Relaxed crystal structures

Tb2Ti2O5S2 (I4/mmm), relaxed in PBE:
{"group": "I4/mmm", "cell": {"a": 3.8, "c": 23.057}, "sites": [["Tb", "4e", 0, 0, 0.3336], ["Ti", "4e", 0, 0, 0.0785], ["O", "2a", 0, 0, 0], ["O", "8g", 0, 0.5, 0.0991], ["S", "4e", 0, 0, 0.205]]}

Sc2ZrO4S (P63/mmc), relaxed in PBE:
{"group": "P6_3/mmc", "cell": {"a": 3.574, "c": 18.525}, "sites": [["Zr", "2a", 0, 0, 0], ["O", "4f", "1/3", "2/3", 0.0395], ["O", "4e", 0, 0, 0.1237], ["Sc", "4f", "1/3", "2/3", 0.1531], ["S", "2d", "2/3", "1/3", 0.25]]}

Ti2OS (P63/mmc), relaxed in PBE:
{"group": "P6_3/mmc", "cell": {"a": 3.071, "c": 11.932}, "sites": [["Ti", "4f", "1/3", "2/3", 0.1127], ["O", "2a", 0, 0, 0], ["S", "2b", 0, 0, 0.25]]}

Zr5Si2O4S4 (I4/mmm), relaxed in PBE:
{"group": "I4/mmm", "cell": {"a": 3.588, "c": 34.222}, "sites": [["Zr", "2a", 0, 0, 0], ["Zr", "4e", 0, 0, 0.4255], ["Zr", "4e", 0, 0, 0.1862], ["O", "8g", 0, 0.5, 0.0373], ["S", "4e", 0, 0, 0.1072], ["S", "4e", 0, 0, 0.3399], ["Si", "4d", 0, 0.5, 0.25]]}

Al2Zr2O5S2 (I4/mmm), relaxed in PBE:
{"group": "I4/mmm", "cell": {"a": 3.579, "c": 22.59}, "sites": [["Zr", "4e", 0, 0, 0.3369], ["Al", "4e", 0, 0, 0.0745], ["O", "2a", 0, 0, 0], ["O", "8g", 0, 0.5, 0.1065], ["S", "4e", 0, 0, 0.2132]]}

BeZrO2S (C2221), relaxed in PBE:
{"group": "C222_1", "cell": {"a": 16.977, "b": 3.645, "c": 3.606}, "sites": [["Zr", "4a", 0.8626, 0, 0], ["Be", "4b", 0, 0.2777, 0.25], ["O", "4a", 0.0584, 0, 0], ["O", "4a", 0.438, 0, 0], ["S", "4a", 0.7021, 0, 0]]}

Sc2HfO4S (P63/mmc), relaxed in PBE:
{"group": "P6_3/mmc", "cell": {"a": 3.571, "c": 18.475}, "sites": [["Hf", "2a", 0, 0, 0], ["O", "4f", "1/3", "2/3", 0.0391], ["O", "4e", 0, 0, 0.1231], ["Sc", "4f", "1/3", "2/3", 0.1528], ["S", "2d", "2/3", "1/3", 0.25]]}
